Relaxed structures: P63/mmc Hf3Al3C5(0001) on P63mc CdS(10-10)

12 cells of Hf3Al3C5(0001) on 4 of CdS(10-10), with [11-20] along [0001]; the film is strained by +2.1% and −3.6% in the plane and +0.6% along its normal. The learned potential PET-MAD placed the film on the substrate, for up to three pairs of terminations. DFT then relaxed up to 6 Å on each side of the interface, with the rest of the substrate held and the rest of the film rigid, and the same atoms of each slab alone.

The interface (36 Al, 60 C, 48 Cd, 36 Hf and 48 S atoms), relaxed in r2SCAN+rVV10:
228
Lattice="0 6.7608 0 -16.597 0 0 0 0 48" pbc="T T F"
S -14.522 4.019 7.091
S -10.373 4.019 7.091
S -6.224 4.019 7.091
S -2.075 4.019 7.091
Cd -14.519 6.305 7.843
Cd -10.37 6.305 7.843
Cd -6.221 6.305 7.843
Cd -2.071 6.305 7.843
Cd -12.447 3.365 8.332
Cd -8.298 3.365 8.332
Cd -4.149 3.365 8.332
Cd 0 3.365 8.332
S -16.595 0.775 8.48
S -12.446 0.775 8.48
S -8.297 0.775 8.48
S -4.147 0.775 8.48
S -12.448 4.176 10.797
S -8.298 4.176 10.797
S -4.149 4.176 10.797
S 0 4.176 10.797
Cd -12.448 6.713 10.899
Cd -8.298 6.713 10.899
Cd -4.149 6.713 10.899
Cd 0 6.713 10.899
S -14.522 0.842 12.023
S -10.373 0.842 12.023
S -6.224 0.842 12.023
S -2.075 0.842 12.023
Cd -14.522 3.383 12.023
Cd -10.373 3.383 12.023
Cd -6.224 3.383 12.023
Cd -2.075 3.383 12.023
Cd -14.522 0.003 14.419
Cd -10.373 0.003 14.419
Cd -6.224 0.003 14.419
Cd -2.075 0.003 14.419
S -14.522 4.223 14.419
S -10.373 4.223 14.419
S -6.224 4.223 14.419
S -2.075 4.223 14.419
S -12.448 0.842 15.617
S -8.299 0.842 15.617
S -4.149 0.842 15.617
S 0 0.842 15.617
Cd -12.448 3.383 15.617
Cd -8.299 3.383 15.617
Cd -4.149 3.383 15.617
Cd 0 3.383 15.617
Cd -12.448 0.003 18.012
Cd -8.299 0.003 18.012
Cd -4.149 0.003 18.012
Cd 0 0.003 18.012
S -12.448 4.223 18.012
S -8.299 4.223 18.012
S -4.149 4.223 18.012
S 0 4.223 18.012
S -14.522 0.842 19.21
S -10.373 0.842 19.21
S -6.224 0.842 19.21
S -2.075 0.842 19.21
Cd -14.522 3.383 19.21
Cd -10.373 3.383 19.21
Cd -6.224 3.383 19.21
Cd -2.075 3.383 19.21
Cd -14.522 0.003 21.606
Cd -10.373 0.003 21.606
Cd -6.224 0.003 21.606
Cd -2.075 0.003 21.606
S -14.522 4.223 21.606
S -10.373 4.223 21.606
S -6.224 4.223 21.606
S -2.075 4.223 21.606
Cd -12.439 3.269 22.72
Cd -0.012 3.293 22.678
Cd -8.297 3.37 22.719
S -8.31 0.857 22.85
Cd -4.144 3.427 22.79
S -12.442 0.704 22.907
S 0 0.778 22.869
S -4.145 0.893 22.853
S -0.06 4.179 24.999
S -8.338 4.412 24.974
S -4.062 4.466 25.074
S -12.327 3.814 25.166
Cd -12.437 6.33 25.193
Cd -8.296 0.161 25.302
Cd -4.208 0.231 25.311
Cd -0.07 6.708 25.288
Cd -14.621 3.407 26.325
Cd -6.245 4.011 26.36
S -6.273 1.262 26.47
Cd -10.161 3.444 26.51
S -14.471 0.201 26.574
Cd -2.043 3.911 26.558
S -1.975 1.002 26.75
S -10.467 0.203 26.894
Al -6.281 1.343 28.81
Al -14.594 3.049 28.834
Al -6.279 4.735 28.82
Al -14.573 6.441 28.811
Al -11.697 1.293 28.866
Al -0.816 1.308 28.906
Al -9.093 3.061 28.898
Al -3.437 3.12 28.92
Al -0.814 4.687 28.911
Al -9.128 6.463 28.923
Al -3.425 6.461 28.923
Al -11.754 4.697 28.955
C -15.526 1.341 29.643
C -4.392 1.386 29.551
C -12.671 2.997 29.59
C -4.382 4.783 29.646
C -12.697 6.395 29.592
C -7.223 6.437 29.603
C -7.203 3.018 29.674
C -15.51 4.765 29.655
C -1.647 6.391 29.749
C -9.945 1.37 29.792
C -1.647 2.991 29.792
C -9.951 4.775 29.759
Hf -13.676 1.356 31.113
Hf -5.385 3.052 31.133
Hf -13.685 4.732 31.141
Hf -8.132 4.726 31.142
Hf -5.377 6.412 31.13
Hf -8.128 1.364 31.165
Hf -2.594 1.369 31.2
Hf -16.431 3.038 31.156
Hf -10.891 3.026 31.203
Hf -2.594 4.739 31.217
Hf -16.426 6.415 31.161
Hf -10.894 6.424 31.211
C -11.815 1.348 32.436
C -0.737 1.346 32.449
C -6.257 1.353 32.414
C -14.552 3.036 32.397
C -9.032 3.047 32.44
C -3.513 3.041 32.437
C -11.814 4.732 32.437
C -6.258 4.74 32.398
C -0.732 4.732 32.445
C -14.557 6.423 32.411
C -9.033 6.426 32.449
C -3.518 6.43 32.438
Hf -15.484 1.347 33.789
Hf -9.954 1.35 33.81
Hf -4.429 1.35 33.788
Hf -12.723 3.043 33.797
Hf -7.185 3.043 33.798
Hf -1.651 3.039 33.811
Hf -15.485 4.733 33.798
Hf -9.95 4.736 33.805
Hf -4.425 4.732 33.801
Hf -12.729 6.425 33.791
Hf -7.187 6.427 33.788
Hf -1.655 6.427 33.805
C -13.64 1.353 35.141
C -8.108 1.353 35.141
C -2.576 1.353 35.141
C -16.406 3.043 35.141
C -10.874 3.043 35.141
C -5.342 3.043 35.141
C -13.64 4.733 35.141
C -8.108 4.733 35.141
C -2.576 4.733 35.141
C -16.406 6.423 35.141
C -10.874 6.423 35.141
C -5.342 6.423 35.141
Hf -11.775 1.352 36.44
Hf -6.243 1.352 36.44
Hf -0.71 1.352 36.44
Hf -14.541 3.043 36.44
Hf -9.009 3.043 36.44
Hf -3.476 3.043 36.44
Hf -11.775 4.733 36.44
Hf -6.243 4.733 36.44
Hf -0.71 4.733 36.44
Hf -14.541 6.423 36.44
Hf -9.009 6.423 36.44
Hf -3.476 6.423 36.44
C -15.48 1.354 37.833
C -9.948 1.354 37.833
C -4.416 1.354 37.833
C -12.714 3.044 37.833
C -7.182 3.044 37.833
C -1.65 3.044 37.833
C -15.48 4.734 37.833
C -9.948 4.734 37.833
C -4.416 4.734 37.833
C -12.714 6.424 37.833
C -7.182 6.424 37.833
C -1.65 6.424 37.833
Al -13.627 1.355 38.744
Al -8.095 1.355 38.744
Al -2.562 1.355 38.744
Al -16.393 3.045 38.744
Al -10.861 3.045 38.744
Al -5.328 3.045 38.744
Al -13.627 4.735 38.744
Al -8.095 4.735 38.744
Al -2.562 4.735 38.744
Al -16.393 6.425 38.744
Al -10.861 6.425 38.744
Al -5.328 6.425 38.744
C -13.616 1.352 40.704
C -8.084 1.352 40.704
C -2.551 1.352 40.704
C -16.382 3.043 40.704
C -10.85 3.043 40.704
C -5.317 3.043 40.704
C -13.616 4.733 40.704
C -8.084 4.733 40.704
C -2.551 4.733 40.704
C -16.382 6.423 40.704
C -10.85 6.423 40.704
C -5.317 6.423 40.704
Al -15.508 1.352 40.936
Al -9.975 1.352 40.936
Al -4.443 1.352 40.936
Al -12.742 3.043 40.936
Al -7.209 3.043 40.936
Al -1.677 3.043 40.936
Al -15.508 4.733 40.936
Al -9.975 4.733 40.936
Al -4.443 4.733 40.936
Al -12.742 6.423 40.936
Al -7.209 6.423 40.936
Al -1.677 6.423 40.936

The strained slab of P63/mmc Hf3Al3C5(0001) alone (36 Al, 60 C and 36 Hf atoms), relaxed in r2SCAN+rVV10:
132
Lattice="0 6.7608 0 -16.597 0 0 0 0 25.6" pbc="T T F"
Al -11.784 1.352 6.791
Al -6.252 1.352 6.791
Al -0.719 1.352 6.791
Al -14.55 3.042 6.79
Al -9.018 3.042 6.791
Al -3.486 3.042 6.791
Al -11.784 4.732 6.791
Al -6.252 4.733 6.79
Al -0.719 4.732 6.791
Al -14.55 6.423 6.791
Al -9.018 6.423 6.791
Al -3.486 6.423 6.791
C -15.452 1.352 7.45
C -9.919 1.352 7.45
C -4.387 1.352 7.45
C -12.685 3.042 7.449
C -7.153 3.042 7.449
C -1.621 3.042 7.449
C -15.452 4.732 7.45
C -9.919 4.732 7.448
C -4.387 4.732 7.45
C -12.686 6.423 7.449
C -7.153 6.423 7.45
C -1.621 6.422 7.448
Hf -13.649 1.352 9.046
Hf -8.117 1.352 9.046
Hf -2.584 1.352 9.046
Hf -16.415 3.042 9.046
Hf -10.883 3.042 9.046
Hf -5.351 3.042 9.046
Hf -13.649 4.732 9.046
Hf -8.116 4.732 9.046
Hf -2.584 4.732 9.046
Hf -16.415 6.423 9.046
Hf -10.883 6.423 9.046
Hf -5.351 6.423 9.046
C -11.778 1.352 10.266
C -6.245 1.352 10.266
C -0.713 1.352 10.266
C -14.544 3.042 10.266
C -9.012 3.042 10.266
C -3.479 3.042 10.266
C -11.778 4.732 10.266
C -6.245 4.732 10.266
C -0.713 4.732 10.266
C -14.544 6.423 10.266
C -9.012 6.423 10.266
C -3.479 6.423 10.266
Hf -15.462 1.352 11.646
Hf -9.93 1.352 11.646
Hf -4.397 1.352 11.645
Hf -12.696 3.042 11.645
Hf -7.163 3.042 11.645
Hf -1.631 3.042 11.646
Hf -15.462 4.732 11.646
Hf -9.93 4.732 11.645
Hf -4.397 4.732 11.645
Hf -12.696 6.423 11.645
Hf -7.163 6.423 11.646
Hf -1.631 6.423 11.645
C -13.612 1.352 12.982
C -8.08 1.352 12.982
C -2.547 1.352 12.982
C -16.378 3.042 12.982
C -10.846 3.042 12.982
C -5.314 3.042 12.982
C -13.612 4.732 12.982
C -8.08 4.732 12.982
C -2.547 4.732 12.982
C -16.378 6.423 12.982
C -10.846 6.423 12.982
C -5.314 6.423 12.982
Hf -11.747 1.352 14.28
Hf -6.214 1.352 14.28
Hf -0.682 1.352 14.28
Hf -14.513 3.042 14.28
Hf -8.981 3.042 14.28
Hf -3.448 3.042 14.28
Hf -11.747 4.732 14.28
Hf -6.214 4.732 14.28
Hf -0.682 4.732 14.28
Hf -14.513 6.422 14.28
Hf -8.981 6.422 14.28
Hf -3.448 6.422 14.28
C -15.452 1.353 15.673
C -9.92 1.353 15.673
C -4.388 1.353 15.673
C -12.686 3.043 15.673
C -7.154 3.043 15.673
C -1.621 3.043 15.673
C -15.452 4.734 15.673
C -9.92 4.734 15.673
C -4.388 4.734 15.673
C -12.686 6.424 15.673
C -7.154 6.424 15.673
C -1.621 6.424 15.673
Al -13.599 1.354 16.584
Al -8.066 1.354 16.584
Al -2.534 1.354 16.584
Al -16.365 3.044 16.584
Al -10.832 3.044 16.584
Al -5.3 3.044 16.584
Al -13.599 4.734 16.584
Al -8.066 4.734 16.584
Al -2.534 4.734 16.584
Al -16.365 6.424 16.584
Al -10.832 6.424 16.584
Al -5.3 6.424 16.584
C -13.588 1.352 18.544
C -8.055 1.352 18.544
C -2.523 1.352 18.544
C -16.354 3.042 18.544
C -10.822 3.042 18.544
C -5.289 3.042 18.544
C -13.588 4.732 18.544
C -8.055 4.732 18.544
C -2.523 4.732 18.544
C -16.354 6.422 18.544
C -10.822 6.422 18.544
C -5.289 6.422 18.544
Al -15.48 1.352 18.776
Al -9.947 1.352 18.776
Al -4.415 1.352 18.776
Al -12.713 3.042 18.776
Al -7.181 3.042 18.776
Al -1.649 3.042 18.776
Al -15.48 4.732 18.776
Al -9.947 4.732 18.776
Al -4.415 4.732 18.776
Al -12.713 6.422 18.776
Al -7.181 6.422 18.776
Al -1.649 6.422 18.776

The interface (36 Al, 60 C, 48 Cd, 36 Hf and 48 S atoms), relaxed in r2SCAN+rVV10:
228
Lattice="0 6.7608 0 -16.597 0 0 0 0 48" pbc="T T F"
S -14.522 4.019 7.164
S -10.373 4.019 7.164
S -6.224 4.019 7.164
S -2.075 4.019 7.164
Cd -14.519 6.305 7.916
Cd -10.37 6.305 7.916
Cd -6.221 6.305 7.916
Cd -2.071 6.305 7.916
Cd -12.447 3.365 8.404
Cd -8.298 3.365 8.404
Cd -4.149 3.365 8.404
Cd 0 3.365 8.404
S -16.595 0.775 8.552
S -12.446 0.775 8.552
S -8.297 0.775 8.552
S -4.147 0.775 8.552
S -12.448 4.176 10.869
S -8.298 4.176 10.869
S -4.149 4.176 10.869
S 0 4.176 10.869
Cd -12.448 6.713 10.972
Cd -8.298 6.713 10.972
Cd -4.149 6.713 10.972
Cd 0 6.713 10.972
S -14.522 0.842 12.096
S -10.373 0.842 12.096
S -6.224 0.842 12.096
S -2.075 0.842 12.096
Cd -14.522 3.383 12.096
Cd -10.373 3.383 12.096
Cd -6.224 3.383 12.096
Cd -2.075 3.383 12.096
Cd -14.522 0.003 14.491
Cd -10.373 0.003 14.491
Cd -6.224 0.003 14.491
Cd -2.075 0.003 14.491
S -14.522 4.223 14.491
S -10.373 4.223 14.491
S -6.224 4.223 14.491
S -2.075 4.223 14.491
S -12.448 0.842 15.689
S -8.299 0.842 15.689
S -4.149 0.842 15.689
S 0 0.842 15.689
Cd -12.448 3.383 15.689
Cd -8.299 3.383 15.689
Cd -4.149 3.383 15.689
Cd 0 3.383 15.689
Cd -12.448 0.003 18.085
Cd -8.299 0.003 18.085
Cd -4.149 0.003 18.085
Cd 0 0.003 18.085
S -12.448 4.223 18.085
S -8.299 4.223 18.085
S -4.149 4.223 18.085
S 0 4.223 18.085
S -14.522 0.842 19.282
S -10.373 0.842 19.282
S -6.224 0.842 19.282
S -2.075 0.842 19.282
Cd -14.522 3.383 19.282
Cd -10.373 3.383 19.282
Cd -6.224 3.383 19.282
Cd -2.075 3.383 19.282
Cd -14.522 0.003 21.678
Cd -10.373 0.003 21.678
Cd -6.224 0.003 21.678
Cd -2.075 0.003 21.678
S -14.522 4.223 21.678
S -10.373 4.223 21.678
S -6.224 4.223 21.678
S -2.075 4.223 21.678
S -0.006 0.896 22.741
S -8.3 0.893 22.762
Cd -4.163 3.336 22.805
S -4.148 0.804 22.868
S -12.455 0.891 22.853
Cd -16.581 3.418 22.854
Cd -12.442 3.435 22.932
Cd -8.305 3.433 22.975
Cd -16.539 0.009 25.07
Cd -8.369 6.733 25.093
S -4.111 4.097 25.242
Cd -4.232 6.636 25.229
Cd -12.47 0.251 25.316
S -16.589 4.242 25.257
S -12.437 4.434 25.303
S -8.179 4.207 25.402
Cd -2.024 3.05 26.114
S -2.044 0.569 26.283
S -6.326 0.677 26.329
S -14.653 1.06 26.303
S -10.294 1.082 26.253
Cd -14.493 3.594 26.519
Cd -6.036 3.189 26.587
Cd -10.385 3.599 26.551
Al -6.984 0.042 28.659
Al -1.572 0.037 28.659
Al -9.835 1.538 28.672
Al -15.31 1.555 28.698
Al -4.283 5.067 28.91
Al -12.595 6.73 28.911
Al -4.283 1.655 28.952
Al -12.587 3.337 28.991
C -10.647 3.341 29.003
C -5.221 3.361 29.012
Al -1.5 3.379 29.033
Al -15.418 5.072 28.974
Al -9.792 5.1 29.015
C -16.169 3.297 29.065
Al -7.18 3.38 29.101
C -13.492 5.031 29.086
C -2.38 5.075 29.116
C -7.963 1.65 29.156
C -13.443 1.655 29.201
C -2.4 1.711 29.203
C -7.895 5.141 29.158
C -16.293 6.737 29.159
C -5.131 6.737 29.214
C -10.732 6.713 29.25
Al -16.288 0.008 31.093
Al -7.983 1.612 31.096
Al -13.497 1.655 31.13
Al -2.414 1.662 31.134
Al -16.205 3.31 31.081
Al -10.678 3.328 31.063
Al -5.19 3.367 31.081
Al -13.492 5.049 31.096
Al -7.932 5.133 31.117
Al -2.409 5.096 31.089
Al -5.199 6.737 31.133
Al -10.73 6.757 31.155
C -15.332 1.664 32.023
C -9.805 1.676 32.019
C -4.276 1.689 31.994
C -12.547 3.364 31.959
C -7.037 3.367 31.952
C -1.482 3.37 31.977
C -15.335 5.042 31.976
C -9.795 5.04 31.99
C -4.266 5.038 31.986
C -12.578 6.728 32.021
C -1.508 6.747 32.031
C -7.03 6.752 32.046
Hf -11.63 1.674 33.415
Hf -6.1 1.674 33.404
Hf -0.563 1.671 33.415
Hf -14.395 3.361 33.405
Hf -8.86 3.364 33.391
Hf -3.328 3.366 33.396
Hf -11.628 5.047 33.401
Hf -0.562 5.048 33.394
Hf -6.095 5.053 33.413
Hf -14.401 6.738 33.407
Hf -8.863 6.745 33.426
Hf -3.329 6.742 33.415
C -13.492 1.672 34.7
C -7.959 1.672 34.7
C -2.427 1.672 34.7
C -16.258 3.362 34.7
C -10.725 3.362 34.7
C -5.193 3.362 34.7
C -13.492 5.052 34.7
C -7.959 5.052 34.7
C -2.427 5.052 34.7
C -16.258 6.742 34.7
C -10.725 6.742 34.7
C -5.193 6.742 34.7
Hf -15.343 1.671 36.065
Hf -9.811 1.671 36.065
Hf -4.279 1.671 36.065
Hf -12.577 3.361 36.065
Hf -7.045 3.361 36.065
Hf -1.512 3.361 36.065
Hf -15.343 5.052 36.065
Hf -9.811 5.052 36.065
Hf -4.279 5.052 36.065
Hf -12.577 6.742 36.065
Hf -7.045 6.742 36.065
Hf -1.512 6.742 36.065
C -11.665 1.67 37.434
C -6.133 1.67 37.434
C -0.601 1.67 37.434
C -14.431 3.361 37.434
C -8.899 3.361 37.434
C -3.367 3.361 37.434
C -11.665 5.051 37.434
C -6.133 5.051 37.434
C -0.601 5.051 37.434
C -14.431 6.741 37.434
C -8.899 6.741 37.434
C -3.367 6.741 37.434
Hf -13.536 1.671 38.647
Hf -8.004 1.671 38.647
Hf -2.472 1.671 38.647
Hf -16.302 3.361 38.647
Hf -10.77 3.361 38.647
Hf -5.238 3.361 38.647
Hf -13.536 5.051 38.647
Hf -8.004 5.051 38.647
Hf -2.472 5.051 38.647
Hf -16.302 6.741 38.647
Hf -10.77 6.741 38.647
Hf -5.238 6.741 38.647
C -15.339 1.671 40.293
C -9.806 1.671 40.293
C -4.274 1.671 40.293
C -12.572 3.361 40.293
C -7.04 3.361 40.293
C -1.508 3.361 40.293
C -15.339 5.051 40.293
C -9.806 5.051 40.293
C -4.274 5.051 40.293
C -12.572 6.742 40.293
C -7.04 6.742 40.293
C -1.508 6.742 40.293
Al -11.676 1.672 40.874
Al -6.144 1.672 40.874
Al -0.612 1.672 40.874
Al -14.443 3.362 40.874
Al -8.91 3.362 40.874
Al -3.378 3.362 40.874
Al -11.676 5.052 40.874
Al -6.144 5.052 40.874
Al -0.612 5.052 40.874
Al -14.443 6.742 40.874
Al -8.91 6.742 40.874
Al -3.378 6.742 40.874

The strained slab of P63/mmc Hf3Al3C5(0001) alone (36 Al, 60 C and 36 Hf atoms), relaxed in r2SCAN+rVV10:
132
Lattice="0 6.7608 0 -16.597 0 0 0 0 25.6" pbc="T T F"
Al -15.361 1.673 6.822
Al -9.829 1.673 6.821
Al -4.297 1.673 6.822
Al -12.595 3.363 6.822
Al -7.063 3.363 6.821
Al -1.53 3.363 6.821
Al -15.361 5.053 6.821
Al -9.829 5.053 6.821
Al -4.296 5.053 6.822
Al -12.595 6.744 6.821
Al -7.063 6.744 6.821
Al -1.531 6.743 6.821
C -13.462 1.673 7.045
C -7.93 1.673 7.045
C -2.398 1.673 7.045
C -16.228 3.363 7.045
C -10.696 3.363 7.045
C -5.164 3.363 7.045
C -13.462 5.053 7.045
C -7.93 5.053 7.045
C -2.397 5.053 7.045
C -16.229 6.743 7.045
C -10.696 6.743 7.045
C -5.164 6.743 7.045
Al -13.486 1.673 9.01
Al -7.954 1.673 9.01
Al -2.422 1.673 9.01
Al -16.253 3.363 9.01
Al -10.72 3.363 9.01
Al -5.188 3.363 9.01
Al -13.486 5.053 9.01
Al -7.954 5.053 9.01
Al -2.422 5.053 9.01
Al -16.253 6.744 9.01
Al -10.72 6.744 9.01
Al -5.188 6.744 9.01
C -15.334 1.673 9.91
C -9.801 1.673 9.91
C -4.269 1.673 9.91
C -12.567 3.363 9.91
C -7.035 3.363 9.91
C -1.503 3.363 9.91
C -15.334 5.053 9.91
C -9.801 5.053 9.91
C -4.269 5.053 9.91
C -12.567 6.743 9.91
C -7.035 6.743 9.91
C -1.503 6.743 9.91
Hf -11.632 1.673 11.312
Hf -6.1 1.673 11.312
Hf -0.567 1.673 11.312
Hf -14.398 3.363 11.312
Hf -8.866 3.363 11.312
Hf -3.334 3.363 11.312
Hf -11.632 5.053 11.312
Hf -6.1 5.053 11.312
Hf -0.567 5.053 11.312
Hf -14.398 6.743 11.312
Hf -8.866 6.743 11.312
Hf -3.334 6.743 11.312
C -13.495 1.673 12.609
C -7.962 1.673 12.609
C -2.43 1.673 12.609
C -16.261 3.363 12.609
C -10.728 3.363 12.609
C -5.196 3.363 12.609
C -13.495 5.053 12.609
C -7.962 5.053 12.609
C -2.43 5.053 12.609
C -16.261 6.743 12.609
C -10.728 6.743 12.609
C -5.196 6.743 12.609
Hf -15.346 1.672 13.974
Hf -9.814 1.672 13.974
Hf -4.282 1.672 13.974
Hf -12.58 3.362 13.974
Hf -7.048 3.362 13.974
Hf -1.515 3.362 13.974
Hf -15.346 5.053 13.974
Hf -9.814 5.053 13.974
Hf -4.282 5.053 13.974
Hf -12.58 6.743 13.974
Hf -7.048 6.743 13.974
Hf -1.515 6.743 13.974
C -11.668 1.671 15.343
C -6.136 1.671 15.343
C -0.604 1.671 15.343
C -14.434 3.362 15.343
C -8.902 3.362 15.343
C -3.37 3.362 15.343
C -11.668 5.052 15.343
C -6.136 5.052 15.343
C -0.604 5.052 15.343
C -14.434 6.742 15.343
C -8.902 6.742 15.343
C -3.37 6.742 15.343
Hf -13.539 1.672 16.556
Hf -8.007 1.672 16.556
Hf -2.475 1.672 16.556
Hf -16.305 3.362 16.556
Hf -10.773 3.362 16.556
Hf -5.241 3.362 16.556
Hf -13.539 5.052 16.556
Hf -8.007 5.052 16.556
Hf -2.475 5.052 16.556
Hf -16.305 6.742 16.556
Hf -10.773 6.742 16.556
Hf -5.241 6.742 16.556
C -15.342 1.672 18.203
C -9.809 1.672 18.203
C -4.277 1.672 18.203
C -12.575 3.362 18.203
C -7.043 3.362 18.203
C -1.511 3.362 18.203
C -15.342 5.053 18.203
C -9.809 5.053 18.203
C -4.277 5.053 18.203
C -12.575 6.743 18.203
C -7.043 6.743 18.203
C -1.511 6.743 18.203
Al -11.679 1.673 18.783
Al -6.147 1.673 18.783
Al -0.615 1.673 18.783
Al -14.445 3.363 18.783
Al -8.913 3.363 18.783
Al -3.381 3.363 18.783
Al -11.679 5.053 18.783
Al -6.147 5.053 18.783
Al -0.615 5.053 18.783
Al -14.445 6.744 18.783
Al -8.913 6.744 18.783
Al -3.381 6.744 18.783
